Relaxed surfaces of K2ReF8 (Pnma)

Miller indices refer to the conventional cell with roughly a = 8.7 Å, b = 6.0 Å, c = 12.6 Å. A slab's termination, or an adsorbate's site, needn't be the most stable one. Unless it was free, the lattice is the bulk crystal's, which may come from another functional.

A (014) slab (128 F, 32 K and 16 Re atoms, net moment 16 μB), relaxed in r2SCAN:
176
Lattice="8.6221 0 0 0 26.4856 0 0 0 28.1238" pbc="T T F"
F 2.163 2.289 7.039
F 1.207 4.817 7.909
F 3.426 4.39 8.075
F 6.348 6.245 8.233
F 0.068 2.883 8.293
F 7.434 8.302 8.439
Re 1.946 3.256 8.606
F 2.007 12.717 8.637
K 6.007 3.641 9.158
K 2.873 6.779 9.231
F 3.561 2.46 9.275
F 5.179 8.081 9.28
F 2.967 15.585 9.285
F 6.865 11.879 9.384
F 4.113 13.645 9.365
F 0.795 14.926 9.4
K 8.289 26.387 9.373
K 0.157 10.444 9.605
F 6.579 16.936 9.582
F 1.852 24.874 9.614
F 1.47 1.759 9.675
Re 6.8 7.176 9.839
F 5.469 18.959 9.83
F 7.642 5.443 9.984
Re 2.347 13.966 9.985
F 0.056 7.482 10.207
F 1.902 4.191 10.28
K 4.91 10.741 10.302
K 6.868 14.14 10.315
F 5.295 5.993 10.356
F 1.823 22.762 10.618
F 6.833 8.937 10.683
F 2.498 8.998 10.66
K 1.389 17.436 10.655
F 7.736 18.746 10.663
F 0.862 13.106 10.844
F 6.045 22.521 10.767
F 6.424 1.082 10.92
K 4.092 21.078 11.009
F 0.005 24.322 11.011
F 3.47 25.543 11.143
F 7.642 3.033 11.238
F 3.076 12.693 11.18
Re 6.122 17.818 11.205
F 5.286 16.092 11.304
F 1.182 26.279 11.45
Re 1.893 24.482 11.493
F 2.33 14.993 11.603
F 4.25 18.117 11.601
K 8.09 21.45 11.642
F 7.624 16.643 11.698
F 2.489 6.916 11.793
F 6.922 6.872 11.772
F 5.324 2.992 11.893
K 2.919 1.651 11.989
K 5.847 24.589 12.05
F 1.779 19.574 12.143
F 6.098 19.565 12.075
F 4.316 8.437 12.154
F 0.914 9.831 12.172
F 3.394 23.453 12.183
K 0.39 5.205 12.373
F 3.218 10.454 12.436
F 6.555 11.759 12.399
Re 6.825 1.977 12.622
Re 2.458 8.706 12.598
F 5.438 13.779 12.638
F 7.488 0.195 12.783
F 1.076 23.384 12.824
F 5.235 0.94 13.035
F 0.063 2.16 13.106
K 4.795 5.613 13.104
F 6.012 17.485 13.139
F 2.3 25.315 13.229
F 0.891 7.763 13.277
K 7.111 9.092 13.325
F 1.806 17.503 13.273
F 6.903 3.75 13.435
K 1.501 12.275 13.436
F 7.72 13.625 13.384
F 2.529 3.818 13.566
F 8.597 19.007 13.65
F 3.379 20.42 13.62
K 3.916 15.805 13.744
F 1.062 21.032 13.908
F 6.383 22.371 13.858
F 3.175 7.595 13.981
Re 6.15 12.689 14.048
Re 1.839 19.298 14.076
F 7.486 24.392 14.143
F 5.373 10.956 14.216
F 2.072 9.617 14.266
K 8.227 16.183 14.38
F 7.69 11.568 14.504
F 4.286 12.98 14.474
F 6.84 1.683 14.557
F 2.592 1.752 14.689
F 3.409 18.362 14.74
K 5.812 19.712 14.688
K 2.8 22.896 14.799
F 5.202 24.224 14.847
F 6.611 6.672 14.895
F 6.117 14.485 14.851
F 4.374 3.342 15.017
F 1.701 14.503 14.984
K 0.484 26.375 15.02
F 0.924 4.562 15.089
F 3.176 5.307 15.341
F 5.387 8.604 15.299
Re 2.514 3.525 15.501
F 1.127 18.208 15.485
Re 6.769 23.281 15.525
F 2.244 20.229 15.725
F 7.529 21.534 15.688
K 4.701 0.297 15.751
F 7.705 8.535 15.941
F 1.787 12.422 16.048
F 6.09 12.414 15.981
F 5.225 22.157 15.952
F 0.005 23.55 15.97
K 7.23 3.851 16.135
K 1.536 7.399 16.074
F 1.013 2.51 16.231
F 6.8 25.071 16.331
F 3.313 15.345 16.426
F 2.61 25.116 16.351
K 3.779 10.537 16.482
F 8.561 13.87 16.522
F 6.641 16.995 16.521
Re 6.204 7.506 16.63
F 5.493 5.708 16.674
F 0.975 15.896 16.82
F 3.331 2.469 16.886
Re 1.811 14.17 16.919
F 7.387 19.295 16.944
F 7.781 6.444 16.981
F 4.316 7.665 17.113
K 8.403 10.91 17.115
F 2.113 4.42 17.204
F 5.174 18.881 17.28
F 1.734 9.467 17.357
F 2.522 23.05 17.44
F 6.134 9.225 17.506
F 3.425 13.242 17.461
K 5.7 14.551 17.469
F 6.809 22.99 17.464
F 6.213 1.311 17.844
K 2.557 17.848 17.809
K 0.599 21.246 17.821
F 0.984 25.995 17.768
F 4.367 24.505 17.917
F 3.331 0.059 18.14
Re 6.658 18.021 18.139
F 1.158 13.029 18.294
Re 2.489 24.812 18.285
F 5.781 3.743 18.449
F 6.163 7.114 18.51
F 2.268 15.051 18.542
K 4.468 21.544 18.519
F 5.106 17.061 18.724
F 2.554 20.108 18.739
F 7.872 3.042 18.848
K 3.978 5.6 18.751
F 7.278 16.403 18.839
F 8.424 18.343 18.759
F 0.868 23.906 18.844
K 7.184 25.208 18.893
K 1.696 1.861 18.966
Re 6.257 2.246 19.518
F 6.318 19.27 19.487
F 3.123 23.685 19.685
F 4.379 2.619 19.831
F 2.037 25.742 19.891
F 7.737 1.111 20.048
F 5.519 0.685 20.215
F 6.474 3.213 21.085

A (310) slab (128 F, 32 K and 16 Re atoms, net moment 16 μB), relaxed in r2SCAN with the first 76 atoms held:
176
Lattice="12.44 0 0 0 19.5417 0 0 0 27.1998" pbc="T T F"
F 11.037 4.666 11.374
F 9.362 8.519 11.453
F 8.223 3.222 11.649
K 0.746 6.483 11.64
F 7.623 14.951 11.627
F 1.403 1.247 11.704
K 6.966 9.715 11.691
F 2.003 12.976 11.682
F 3.142 7.679 11.878
F 7.025 1.268 11.961
Re 10.92 9.544 12.038
F 4.817 11.532 11.957
K 3.604 3.016 12.067
F 11.634 11.316 12.097
F 3.078 17.958 12.127
F 12.056 19.241 12.189
F 0.384 9.351 12.432
F 9.362 10.634 12.493
F 0.806 17.276 12.524
K 8.836 6.034 12.554
Re 1.52 19.047 12.583
F 9.298 1.371 12.743
F 5.414 7.782 12.66
F 7.623 17.06 12.663
F 11.037 7.803 12.916
F 10.437 15.616 12.938
K 5.474 18.877 12.929
K 11.694 2.567 12.981
F 4.217 5.828 12.972
F 4.817 13.641 12.994
F 3.078 0.531 13.167
F 1.403 4.384 13.247
Re 7.74 2.396 13.327
F 11.634 13.662 13.25
F 7.025 4.168 13.386
F 3.142 10.81 13.417
K 2.616 15.41 13.356
F 6.604 12.093 13.478
F 5.836 2.203 13.721
F 9.298 3.486 13.783
F 5.414 10.128 13.813
K 9.824 18.428 13.843
F 0.806 0.634 13.949
Re 4.7 11.899 13.872
F 11.037 9.912 13.953
F 9.362 13.764 14.032
F 7.623 0.655 14.206
F 8.223 8.468 14.228
K 0.746 11.729 14.219
F 1.403 6.493 14.284
K 6.966 14.961 14.271
F 2.003 18.222 14.261
F 7.025 6.514 14.54
F 3.142 12.925 14.457
F 4.817 16.778 14.536
K 3.604 8.262 14.646
Re 10.92 14.79 14.617
F 3.078 3.662 14.707
F 11.634 16.561 14.676
F 12.056 4.945 14.768
F 0.384 14.597 15.011
F 0.806 2.98 15.103
K 8.836 11.28 15.133
F 9.362 15.88 15.072
F 7.623 2.764 15.243
Re 1.52 4.751 15.162
F 5.414 13.028 15.239
F 9.298 6.617 15.322
F 10.437 1.32 15.517
K 5.474 4.581 15.508
F 11.037 13.049 15.495
K 11.694 7.813 15.56
F 4.217 11.074 15.551
F 4.817 18.886 15.573
F 3.078 5.777 15.746
F 1.403 9.63 15.826
F 4.604 1.93 7.103
F 10.342 5.2 7.84
F 11.54 3.207 8.044
F 1.811 14.19 8.134
F 3.174 19.515 8.191
F 5.377 19.012 8.267
F 6.532 1.384 8.583
Re 4.639 1.106 8.757
F 9.294 3.343 8.929
K 9.902 7.856 8.872
K 0.503 1.158 9.037
F 11.14 19.099 9.049
F 8.246 17.492 9.107
F 3.041 2.026 9.176
K 6.989 4.392 9.318
Re 10.891 4.303 9.45
F 4.916 6.251 9.424
F 3.306 12.438 9.441
F 6.996 15.564 9.375
F 11.693 6.067 9.489
F 1.115 11.861 9.474
K 3.636 17.228 9.671
K 9.018 0.617 9.775
F 5.088 2.656 9.776
F 0.315 4.041 9.842
Re 1.836 13.583 9.893
F 9.361 5.474 9.973
F 12.42 13.725 10.034
F 3.477 14.558 10.168
F 9.298 15.669 10.219
F 10.963 2.563 10.325
F 7.639 11.709 10.316
K 5.878 13.352 10.349
K 11.607 17.053 10.292
F 4.821 8.369 10.409
F 10.447 10.335 10.358
F 4.49 0.328 10.483
F 1.422 15.405 10.466
F 11.679 8.415 10.658
Re 7.738 16.683 10.74
F 1.435 18.684 10.667
F 3.169 5.592 10.825
F 6.977 18.445 10.768
K 2.735 10.122 10.883
F 6.652 6.815 10.955
K 9.622 13.016 11.139
F 5.828 16.48 11.161
F 9.265 17.795 11.239
F 5.43 4.845 11.286
Re 4.722 6.638 11.29
Re 7.718 7.658 15.91
F 7.01 9.45 15.914
F 3.175 16.042 15.961
F 6.612 17.358 16.038
K 2.818 1.28 16.061
F 5.787 7.481 16.244
K 9.705 4.174 16.317
F 9.271 8.704 16.375
F 5.463 15.393 16.432
F 0.761 5.881 16.542
F 11.005 15.154 16.533
Re 4.702 17.155 16.46
F 7.95 13.967 16.717
F 11.018 18.432 16.734
F 1.993 3.961 16.842
F 7.619 5.927 16.791
K 6.562 0.944 16.851
F 4.801 2.587 16.884
F 1.477 11.733 16.875
K 0.833 16.785 16.907
F 3.142 18.168 16.981
F 8.963 19.28 17.032
F 0.02 0.57 17.166
F 3.079 8.822 17.226
Re 10.604 0.713 17.307
F 12.125 10.255 17.358
F 7.352 11.64 17.424
K 3.421 13.679 17.425
K 8.804 16.61 17.529
F 11.325 2.435 17.725
F 0.747 8.229 17.71
F 9.134 1.857 17.759
F 7.524 8.045 17.776
Re 1.549 9.993 17.75
F 5.444 18.274 17.824
K 5.451 9.904 17.882
F 9.399 12.27 18.024
F 4.194 16.346 18.092
K 11.937 13.138 18.163
F 1.3 14.739 18.15
K 2.538 6.44 18.328
F 3.146 10.953 18.271
Re 7.801 13.19 18.442
F 5.908 12.912 18.616
F 7.063 14.825 18.932
F 9.266 14.323 19.008
F 10.629 0.106 19.066
F 0.9 11.089 19.156
F 2.098 9.096 19.36
F 7.835 12.366 20.097

A (112) slab (96 F, 24 K and 12 Re atoms, net moment 12 μB), relaxed in r2SCAN with the first 52 atoms held:
132
Lattice="10.4169 0 0 -3.8562 15.7605 0 0 0 29.0532" pbc="T T F"
F 5.725 13.443 12.334
F 7.684 5.55 12.35
F 0.788 7.53 12.441
F -2.84 14.816 12.519
F 9.401 0.945 12.715
F 5.772 8.23 12.793
F 0.836 2.317 12.9
F -1.123 10.21 12.884
F 6.553 11.376 13.24
F 2.372 9.153 13.266
K 3.175 0.351 13.381
Re 0.425 9.185 13.416
F 9.102 3.186 13.533
Re -3.143 13.18 13.459
F -1.196 13.333 13.452
F 5.832 6.068 13.635
F 1.027 11.038 13.57
F -1.085 8.051 13.71
K 3.73 11.622 13.677
F 3.576 2.95 13.943
F 5.795 0.651 14.066
K 6.399 3.434 14.073
F 2.204 14.019 14.231
F 2.227 4.831 14.252
K -0.393 5.568 14.374
F 4.077 15.376 14.423
F 5.764 13.174 14.63
K 3.674 7.221 14.679
F 1.054 7.959 14.801
F -2.78 14.532 14.822
K 7.299 9.356 14.98
F -2.514 12.139 14.988
F -0.296 9.84 15.11
F 4.365 4.739 15.343
K 9.967 1.168 15.376
F 7.865 6.722 15.418
F 2.254 1.752 15.483
F 4.595 9.603 15.52
Re 2.855 3.605 15.637
F 0.62 15.217 15.601
Re 2.568 15.37 15.594
K 0.105 12.438 15.673
F 7.145 1.413 15.813
F 0.908 3.637 15.787
F 4.404 2.58 16.169
F 2.445 10.473 16.153
F 7.925 4.56 16.26
F 4.297 11.845 16.338
F 2.264 13.734 16.534
F 2.492 5.259 16.612
F 6.013 7.239 16.703
F 4.116 15.107 16.719
F 4.151 12.636 7.871
F 0.568 15.655 7.994
F 2.336 0.787 8.654
F 4.203 2.201 8.794
F 4.204 10.503 8.835
F 2.277 13.223 9.124
K 6.497 3.111 9.614
F 5.742 12.171 9.626
F -0.729 14.475 9.57
Re 3.919 0.501 9.684
F 5.866 0.621 9.658
Re 3.787 12.207 9.653
F 4.396 14.039 9.848
F 2.221 11.061 9.9
K -3.424 14.765 9.875
F 6.826 5.892 10.136
F 8.997 3.7 10.329
F 9.294 1.284 10.425
F 5.485 7.775 10.44
K -0.907 6.253 10.545
F 0.733 2.676 10.569
K 3.072 8.782 10.648
F 2.445 0.604 10.941
K 6.826 10.243 10.909
F 4.408 1.856 11.09
F 4.344 10.98 11.149
K 0.32 12.576 11.155
F 0.712 15.218 11.232
F 2.996 12.851 11.36
F 7.637 7.728 11.475
K 2.815 3.834 11.64
F 0.7 9.669 11.575
F 5.506 4.725 11.663
F -2.528 12.562 11.706
F 7.733 2.424 11.83
Re 9.69 2.584 11.779
Re 6.116 6.569 11.811
K 3.335 15.422 11.807
F 0.036 4.41 12.038
F 4.163 6.599 11.964
F 3.244 8.38 17.015
F -0.882 6.191 17.09
Re 7.581 6.22 17.242
F 5.964 10.365 17.223
K 6.506 13.129 17.247
F 5.808 0.228 17.347
Re 4.007 10.206 17.275
F 8.192 8.064 17.39
K 0.465 8.956 17.414
F 2.581 3.121 17.478
F 6.06 5.061 17.578
F -3.571 15.699 17.693
F -1.287 13.332 17.822
K 2.96 0.214 17.898
F 9.353 1.81 17.904
F -1.127 10.934 17.964
K 6.872 2.547 18.144
F 0.835 12.186 18.112
K 0.209 4.007 18.405
K 4.187 6.536 18.509
F 2.548 10.114 18.485
F 8.212 5.015 18.613
F 4.404 11.506 18.628
F 4.701 9.089 18.724
F 6.871 6.898 18.917
F 1.059 1.729 19.153
K 2.848 13.785 19.178
F 5.445 14.511 19.205
F 7.955 0.619 19.427
Re 9.91 0.583 19.4
K 7.2 9.678 19.439
F -2.586 12.169 19.395
Re -0.639 12.289 19.369
F 0.153 14.076 19.483
F -2.852 15.327 19.929
F 9.493 2.287 20.219
F -0.922 10.589 20.26
F 0.945 12.003 20.399
F -1.143 12.895 21.059
F 9.546 0.154 21.183

A (100) slab (64 F, 16 K and 8 Re atoms, net moment 8 μB), relaxed in r2SCAN:
88
Lattice="5.8456 0 0 0 12.44 0 0 0 32.8416" pbc="T T F"
F 1.461 1.878 7.842
K 1.461 10.065 8.556
F 3.21 7.878 8.654
F 5.559 7.878 8.654
F 3.011 0.582 8.966
F 5.757 0.582 8.966
K 1.461 5.401 9.331
F 0.278 2.997 9.552
F 2.645 2.997 9.552
Re 1.461 1.455 9.679
F 4.384 6.011 9.677
Re 4.384 7.881 10.203
F 3.216 9.456 10.37
F 5.553 9.456 10.37
F 1.461 12.019 10.363
F 0.165 7.138 10.888
F 2.758 7.138 10.888
K 4.384 11.865 10.896
F 0.273 1.438 11.251
F 2.649 1.438 11.251
K 4.384 3.604 11.549
F 1.461 4.28 12.02
F 4.384 8.255 12.095
K 1.461 8.839 12.605
F 3.207 10.986 13.096
F 5.562 10.986 13.096
F 3.074 5.46 13.18
F 5.694 5.46 13.18
K 1.461 0.738 13.593
F 0.285 3.178 13.811
F 2.638 3.178 13.811
Re 1.461 4.731 13.902
F 4.384 0.349 14.181
F 1.461 6.629 14.375
Re 4.384 10.888 14.65
F 3.208 9.328 14.735
F 5.561 9.328 14.735
K 4.384 6.941 14.985
F 0.156 11.607 15.361
F 2.767 11.607 15.361
F 0.288 4.829 15.463
F 2.635 4.829 15.463
K 4.384 2.642 15.902
F 1.461 2.011 16.315
F 4.384 10.429 16.527
K 1.461 9.798 16.939
F 3.21 7.611 17.379
F 5.558 7.611 17.379
F 3.079 0.833 17.48
F 5.69 0.833 17.48
K 1.461 5.499 17.857
F 0.285 3.112 18.107
F 2.638 3.112 18.107
Re 1.461 1.552 18.192
F 4.384 5.811 18.467
F 1.461 12.091 18.661
Re 4.384 7.709 18.94
F 3.207 9.262 19.031
F 5.561 9.262 19.031
K 4.384 11.702 19.248
F 0.284 1.454 19.745
F 2.639 1.454 19.745
F 0.152 6.98 19.662
F 2.771 6.98 19.662
K 4.384 3.601 20.236
F 1.461 4.185 20.746
F 4.384 8.16 20.822
K 1.461 8.836 21.292
F 3.196 11.002 21.591
F 5.572 11.002 21.591
K 1.461 0.575 21.945
F 3.088 5.302 21.953
F 5.681 5.302 21.953
F 4.384 0.421 22.479
F 0.293 2.984 22.472
F 2.63 2.984 22.472
Re 1.461 4.559 22.639
F 1.461 6.429 23.164
Re 4.384 10.985 23.163
F 3.201 9.443 23.289
F 5.568 9.443 23.289
K 4.384 7.039 23.51
F 0.088 11.858 23.876
F 2.834 11.858 23.876
F 0.287 4.562 24.187
F 2.636 4.562 24.187
K 4.384 2.375 24.285
F 4.384 10.562 24.999

A (213) slab (128 F, 32 K and 16 Re atoms, net moment 16 μB), relaxed in r2SCAN with the first 91 atoms held:
176
Lattice="14.5267 0 0 -0.4129 16.2201 0 0 0 29.8027" pbc="T T F"
K 1.84 2.567 12.28
F 6.514 4.596 12.272
Re 2.223 9.571 12.396
F 11.202 1.507 12.522
F 2.912 5.172 12.516
F 9.745 12.542 12.469
F 3.955 10.358 12.569
Re 11.478 13.329 12.642
F 7.6 2.083 12.766
K 12.274 4.112 12.758
Re 4.782 4.905 13.016
F 13.347 12.883 12.993
K 9.715 9.965 13.131
F 12.384 15.01 13.06
F 5.12 15.059 13.102
F 3.517 0.143 13.218
F 3.333 8.234 13.241
F 1.962 11.258 13.347
K 7.761 14.243 13.256
F 9.593 3.008 13.514
F 5.773 6.512 13.524
F 9.31 0.612 13.592
F 13.036 6.561 13.566
F 12.067 8.685 13.637
F 3.914 3.366 13.743
F 7.641 11.546 13.659
K 8.498 5.671 13.808
K 0.498 15.002 13.891
F 5.495 1.087 13.956
F 1.355 9.127 14.04
F 0.099 3.841 14.107
F 11.456 11.988 14.062
F 10.487 14.112 14.133
F 14.343 1.445 14.185
F 3.224 14.162 14.175
K 1.235 6.43 14.443
F 7.034 9.415 14.352
F 5.892 4.309 14.481
F 5.663 12.439 14.458
F 3.876 5.614 14.597
F 11.139 5.664 14.638
K 13.808 10.708 14.568
F 10.175 7.79 14.706
Re 4.215 15.768 14.682
K 11.662 0.341 14.941
F 1.81 2.37 14.933
Re 12.045 7.344 15.057
F 5.041 10.315 15.13
F 12.734 2.946 15.177
F 13.778 8.131 15.23
F 6.084 15.501 15.183
Re 6.773 11.102 15.303
K 7.569 1.886 15.419
F 2.482 16.077 15.427
Re 0.077 2.679 15.677
F 8.643 10.657 15.654
F 7.679 12.783 15.721
K 5.011 7.738 15.792
F 0.416 12.833 15.763
F 13.155 6.008 15.902
K 3.057 12.017 15.917
F 12.927 14.137 15.879
F 11.784 9.031 16.008
F 4.888 0.781 16.175
F 1.068 4.285 16.185
F 8.331 4.335 16.227
F 7.362 6.459 16.297
F 2.937 9.32 16.32
F 4.193 14.606 16.253
F 13.736 1.139 16.404
K 3.794 3.445 16.469
K 10.32 12.775 16.552
F 0.378 15.081 16.617
F 11.177 6.901 16.701
F 6.752 9.762 16.723
F 9.921 1.614 16.768
F 5.782 11.885 16.794
F 13.046 11.935 16.836
F 9.226 15.439 16.846
F 2.329 7.189 17.013
F 1.187 2.083 17.142
K 11.057 4.203 17.104
F 0.959 10.212 17.119
K 9.103 8.482 17.229
F 6.435 3.437 17.299
F 13.698 3.387 17.258
Re 14.037 13.541 17.343
F 5.471 5.564 17.367
F 11.632 0.143 17.594
K 6.544 14.334 17.602
Re 7.34 5.118 17.718
F 0.332 3.383 7.932
F 12.981 4.852 8.04
F 2.657 15.941 8.471
F 0.529 5.717 8.633
K 10.622 3.942 8.751
F 8.982 8.339 8.825
F 8.881 5.918 8.893
F 12.926 2.714 9.1
F 1.074 0.685 9.195
F 1.983 13.842 9.251
Re 14.139 4.216 9.435
F 10.898 6.976 9.406
K 6.685 4.677 9.756
F -0.056 14.803 9.783
F 1.465 3.866 9.904
Re 1.707 15.575 10.046
F 7.29 7.305 10.05
K 2.461 6.305 10.19
F 12.467 4.792 10.298
Re 9.24 7.238 10.319
F 10.204 1.098 10.444
F 3.031 1.015 10.525
F 8.184 2.425 10.546
K 12.997 0.387 10.598
K -0.035 12.324 10.553
F 3.553 15.109 10.557
F 10.198 8.865 10.746
F 0.043 5.484 10.913
F 3.209 8.781 10.912
F 2.238 10.9 10.983
F 12.326 13.777 10.978
F 14.081 3.108 11.053
K 12.928 7.635 11.09
F 8.586 5.629 11.171
K 5.537 0.958 11.315
F 10.204 3.329 11.29
F 4.81 6.061 11.426
F 1.049 0.157 11.515
F 8.316 0.195 11.507
F 4.534 3.675 11.519
F 1.557 14.25 11.541
F 10.524 6.725 11.713
F 11.755 11.651 11.723
F 10.37 14.66 11.826
K 5.813 8.552 11.893
K 3.759 12.949 11.91
Re 9.332 1.769 12.008
F 1.305 7.905 11.965
F 8.431 7.931 11.981
F 0.35 10.017 12.03
F 7.991 0.687 17.81
F 1.386 13.319 17.821
F 9.096 5.916 17.914
F 0.333 8.067 17.878
Re 2.119 8.886 18
F 12.276 13.782 18.09
K 2.306 15.896 18.063
F 3.971 8.392 18.299
Re 9.892 0.459 18.357
F 3.012 10.521 18.363
F 8.439 3.788 18.541
K 0.609 5.474 18.471
F 7.081 6.807 18.626
K 13.341 10.014 18.557
F 10.888 2.063 18.835
F 2.826 4.139 18.839
F -0.269 14.807 18.792
F 3.76 2.009 18.864
F 14.058 12.406 18.889
K 13.649 1.077 19.133
F 8.592 15.096 19.057
F 6.498 4.703 19.393
F 2.114 7.52 19.396
F 1.172 9.647 19.482
K 6.45 2.098 19.737
F 0.85 3.272 19.846
K 4.328 6.179 19.839
F 10.569 16.1 19.794
F 1.784 1.16 19.898
F 8.964 1.174 19.869
Re 2.69 2.83 20.34
F 4.446 3.622 20.592
F 2.404 4.565 21.125
F 3.778 1.496 21.177
F 1.791 2.465 21.94

A (012) slab (96 F, 24 K and 12 Re atoms, net moment 12 μB), relaxed in r2SCAN:
132
Lattice="8.6221 0 0 0 17.0715 0 0 0 30.0121" pbc="T T F"
F 2.501 11.754 7.945
F 5.558 0.093 7.966
F 6.742 15.217 8.443
F 7.809 0.281 8.838
F 0.923 13.177 8.936
F 3.227 13.821 8.943
K 8.021 2.883 9.132
K 1.532 15.914 9.193
F 4.341 11.846 9.535
Re 6.186 16.601 9.645
Re 2.456 12.282 9.743
F 2.485 10.301 9.759
F 6.06 1.471 9.862
F 1.766 1.558 9.875
F 4.297 16.894 9.914
F 7.454 6.887 10.031
K 7.127 13.069 10.092
F 6.376 4.841 10.379
F 5.455 14.968 10.359
F 7.739 15.736 10.539
K 0.438 9.022 10.747
F 0.825 11.666 10.705
F 1.167 3.608 10.948
F 5.193 6.901 10.883
F 3.404 2.815 11.01
F 2.051 13.788 10.968
K 4.66 9.683 11.313
K 2.933 5.501 11.384
F 8.573 1.679 11.453
F 3.113 11.802 11.497
F 1.734 0.019 11.626
F 6.041 16.953 11.592
Re 6.801 6.188 11.698
Re 1.842 1.962 11.755
F 0.067 6.567 11.966
F 6.84 8.135 11.993
F 2.526 8.096 12.153
F 5.45 13.129 12.23
K 5.766 2.457 12.254
F 7.59 4.563 12.323
F 5.296 5.225 12.513
K 3.872 15.413 12.454
F 6.629 11.169 12.63
F 3.368 1.26 12.745
F 2.232 3.409 13.031
F 7.722 13.302 12.962
K 8.163 16.18 13.174
F 0.885 9.29 13.335
F 1.091 1.429 13.44
K 1.457 12.127 13.436
F 3.153 10.027 13.464
F 6.93 6.458 13.629
F 2.528 6.439 13.819
F 4.314 8.047 13.764
Re 6.175 12.595 13.909
Re 2.436 8.378 14.097
F 6.095 14.539 14.083
F 4.304 12.95 14.235
F 1.79 14.657 14.184
F 7.457 2.809 14.272
F 6.296 0.828 14.577
K 7.138 8.965 14.585
F 5.447 10.974 14.625
K 0.47 4.888 14.662
F 7.731 11.722 14.705
F 5.184 2.918 15.035
F 0.872 7.619 14.977
K 4.781 5.65 15.35
F 3.42 15.887 15.307
K 2.827 1.572 15.427
F 1.985 9.71 15.435
F 1.136 16.635 15.387
F 3.145 7.728 15.74
F 6.101 12.952 15.828
F 8.615 14.659 15.777
Re 6.747 2.16 15.915
F 1.784 13.07 15.929
Re 1.864 15.013 16.103
F 0.003 2.491 16.248
F 6.839 4.099 16.193
F 2.619 4.079 16.383
F 7.464 0.51 16.548
F 5.402 9.109 16.572
K 5.768 15.482 16.576
F 5.196 1.247 16.677
K 3.852 11.429 16.838
F 6.543 7.129 16.981
F 3.411 14.307 17.05
F 7.679 9.277 17.268
F 2.318 16.44 17.382
F 0.985 5.313 17.499
K 8.183 12.196 17.558
F 3.279 5.975 17.689
K 1.455 8.08 17.758
F 1.139 14.48 17.782
F 6.837 2.441 17.859
F 2.529 2.402 18.019
F 4.379 3.97 18.046
Re 2.49 4.35 18.314
Re 6.153 8.575 18.257
F 6.045 10.518 18.386
F 1.73 10.656 18.421
F 7.424 15.807 18.515
K 7.244 5.036 18.629
F 4.262 8.859 18.559
K 0.349 0.854 18.699
F 7.715 7.722 19.002
F 6.362 13.821 19.044
F 0.882 3.636 19.129
F 5.478 6.929 19.064
K 4.749 1.515 19.265
F 5.136 15.943 19.307
F 3.428 11.873 19.473
F 2.065 5.696 19.633
F 1.144 12.641 19.653
K 2.816 14.54 19.92
F 3.143 3.65 19.981
F 6.077 8.979 20.138
F 8.608 10.715 20.099
F 1.749 9.066 20.15
F 6.796 0.236 20.253
Re 6.767 15.327 20.269
Re 1.875 11.008 20.367
F 0.03 15.763 20.477
K 5.843 11.695 20.819
K 3.71 7.654 20.88
F 7.538 13.788 21.069
F 5.234 14.432 21.076
F 3.498 10.256 21.174
F 2.431 12.392 21.569
F 1.247 10.444 22.046
F 6.812 15.855 22.067
